Relaxed structures: CaRu2C2

In CaRu2C2, every Ru atom was replaced by Cu, Rh or Ir. Each began in the structure of CaRu2C2, and the atoms and the lattice relaxed within its symmetry.

CaRu2C2 (Fddd), relaxed in PBEsol (our DFT code):
{"group": "Fddd", "origin": 2, "cell": {"a": 6.114, "b": 8.871, "c": 9.76}, "sites": [["C", "16f", 0.125, 0.3065, 0.125], ["Ca", "8b", 0.125, 0.125, 0.625], ["Ru", "16g", 0.125, 0.125, 0.26]]}

CaRu2C2 (Fddd), relaxed in OFR2 (VASP):
{"group": "Fddd", "origin": 2, "cell": {"a": 6.161, "b": 8.895, "c": 9.782}, "sites": [["C", "16f", 0.125, 0.3075, 0.125], ["Ca", "8b", 0.125, 0.125, 0.625], ["Ru", "16g", 0.125, 0.125, 0.2603]]}

CaRu2C2 (Fddd), relaxed in r2SCAN+SOC (our DFT code):
{"group": "Fddd", "origin": 2, "cell": {"a": 6.165, "b": 8.913, "c": 9.784}, "sites": [["C", "16f", 0.125, 0.3069, 0.125], ["Ca", "8b", 0.125, 0.125, 0.625], ["Ru", "16g", 0.125, 0.125, 0.2606]]}

CaRu2C2 (Fddd), relaxed in HSE06 (our DFT code):
{"group": "Fddd", "origin": 2, "cell": {"a": 6.075, "b": 8.897, "c": 9.812}, "sites": [["C", "16f", 0.125, 0.3049, 0.125], ["Ca", "8b", 0.125, 0.125, 0.625], ["Ru", "16g", 0.125, 0.125, 0.2597]]}

CaRu2C2 (Fddd), relaxed in optB88-vdW (SIESTA):
{"group": "Fddd", "origin": 2, "cell": {"a": 6.183, "b": 9.004, "c": 9.893}, "sites": [["C", "16f", 0.125, 0.3068, 0.125], ["Ca", "8b", 0.125, 0.125, 0.625], ["Ru", "16g", 0.125, 0.125, 0.2605]]}

CaCu2C2 (Fddd), relaxed in PBEsol (our DFT code):
{"group": "Fddd", "origin": 2, "cell": {"a": 6.046, "b": 8.851, "c": 9.077}, "sites": [["C", "16f", 0.125, 0.3096, 0.125], ["Ca", "8b", 0.125, 0.125, 0.625], ["Cu", "16g", 0.125, 0.125, 0.2605]]}

CaCu2C2 (Fddd), relaxed in r2SCAN+SOC (our DFT code):
{"group": "Fddd", "origin": 2, "cell": {"a": 6.123, "b": 8.878, "c": 9.1}, "sites": [["C", "16f", 0.125, 0.3108, 0.125], ["Ca", "8b", 0.125, 0.125, 0.625], ["Cu", "16g", 0.125, 0.125, 0.2611]]}

CaCu2C2 (Fddd), relaxed in HSE06 (our DFT code):
{"group": "Fddd", "origin": 2, "cell": {"a": 6.004, "b": 8.982, "c": 9.266}, "sites": [["C", "16f", 0.125, 0.3075, 0.125], ["Ca", "8b", 0.125, 0.125, 0.625], ["Cu", "16g", 0.125, 0.125, 0.2594]]}

CaRh2C2 (Fddd), relaxed in PBEsol (our DFT code):
{"group": "Fddd", "origin": 2, "cell": {"a": 6.334, "b": 9.019, "c": 9.352}, "sites": [["C", "16f", 0.125, 0.3115, 0.125], ["Ca", "8b", 0.125, 0.125, 0.625], ["Rh", "16g", 0.125, 0.125, 0.2672]]}

CaRh2C2 (Fddd), relaxed in r2SCAN+SOC (our DFT code):
{"group": "Fddd", "origin": 2, "cell": {"a": 6.379, "b": 9.09, "c": 9.384}, "sites": [["C", "16f", 0.125, 0.3123, 0.125], ["Ca", "8b", 0.125, 0.125, 0.625], ["Rh", "16g", 0.125, 0.125, 0.2681]]}

CaRh2C2 (Fddd), relaxed in HSE06 (our DFT code):
{"group": "Fddd", "origin": 2, "cell": {"a": 6.27, "b": 9.107, "c": 9.404}, "sites": [["C", "16f", 0.125, 0.3101, 0.125], ["Ca", "8b", 0.125, 0.125, 0.625], ["Rh", "16g", 0.125, 0.125, 0.2676]]}

CaIr2C2 (Fddd), relaxed in PBEsol (our DFT code):
{"group": "Fddd", "origin": 2, "cell": {"a": 6.34, "b": 9.231, "c": 9.413}, "sites": [["C", "16f", 0.125, 0.3077, 0.125], ["Ca", "8b", 0.125, 0.125, 0.625], ["Ir", "16g", 0.125, 0.125, 0.2702]]}

CaIr2C2 (Fddd), relaxed in OFR2 (VASP):
{"group": "Fddd", "origin": 2, "cell": {"a": 6.434, "b": 9.256, "c": 9.411}, "sites": [["C", "16f", 0.125, 0.3093, 0.125], ["Ca", "8b", 0.125, 0.125, 0.625], ["Ir", "16g", 0.125, 0.125, 0.2713]]}

CaIr2C2 (Fddd), relaxed in r2SCAN+SOC (our DFT code):
{"group": "Fddd", "origin": 2, "cell": {"a": 6.362, "b": 9.318, "c": 9.44}, "sites": [["C", "16f", 0.125, 0.3084, 0.125], ["Ca", "8b", 0.125, 0.125, 0.625], ["Ir", "16g", 0.125, 0.125, 0.2709]]}

CaIr2C2 (Fddd), relaxed in HSE06 (our DFT code):
{"group": "Fddd", "origin": 2, "cell": {"a": 6.288, "b": 9.267, "c": 9.492}, "sites": [["C", "16f", 0.125, 0.3079, 0.125], ["Ca", "8b", 0.125, 0.125, 0.625], ["Ir", "16g", 0.125, 0.125, 0.27]]}

CaIr2C2 (Fddd), relaxed in optB88-vdW (SIESTA):
{"group": "Fddd", "origin": 2, "cell": {"a": 6.405, "b": 9.411, "c": 9.504}, "sites": [["C", "16f", 0.125, 0.3068, 0.125], ["Ca", "8b", 0.125, 0.125, 0.625], ["Ir", "16g", 0.125, 0.125, 0.2725]]}

CaCu2C2 (Fddd), held on the lattice of CaRu2C2, relaxed in r2SCAN (our DFT code):
{"group": "Fddd", "origin": 2, "cell": {"a": 6.164, "b": 8.914, "c": 9.785}, "sites": [["C", "16f", 0.125, 0.3089, 0.125], ["Ca", "8b", 0.125, 0.125, 0.625], ["Cu", "16g", 0.125, 0.125, 0.2577]]}

CaCu2C2 (Fddd), held on the lattice of CaRu2C2, relaxed in PBEsol (our DFT code):
{"group": "Fddd", "origin": 2, "cell": {"a": 6.114, "b": 8.871, "c": 9.76}, "sites": [["C", "16f", 0.125, 0.3083, 0.125], ["Ca", "8b", 0.125, 0.125, 0.625], ["Cu", "16g", 0.125, 0.125, 0.2574]]}

CaCu2C2 (Fddd), held on the lattice of CaRu2C2, relaxed in r2SCAN+SOC (our DFT code):
{"group": "Fddd", "origin": 2, "cell": {"a": 6.165, "b": 8.913, "c": 9.784}, "sites": [["C", "16f", 0.125, 0.3089, 0.125], ["Ca", "8b", 0.125, 0.125, 0.625], ["Cu", "16g", 0.125, 0.125, 0.2577]]}

CaCu2C2 (Fddd), held on the lattice of CaRu2C2, relaxed in HSE06 (our DFT code):
{"group": "Fddd", "origin": 2, "cell": {"a": 6.076, "b": 8.897, "c": 9.812}, "sites": [["C", "16f", 0.125, 0.3083, 0.125], ["Ca", "8b", 0.125, 0.125, 0.625], ["Cu", "16g", 0.125, 0.125, 0.2553]]}
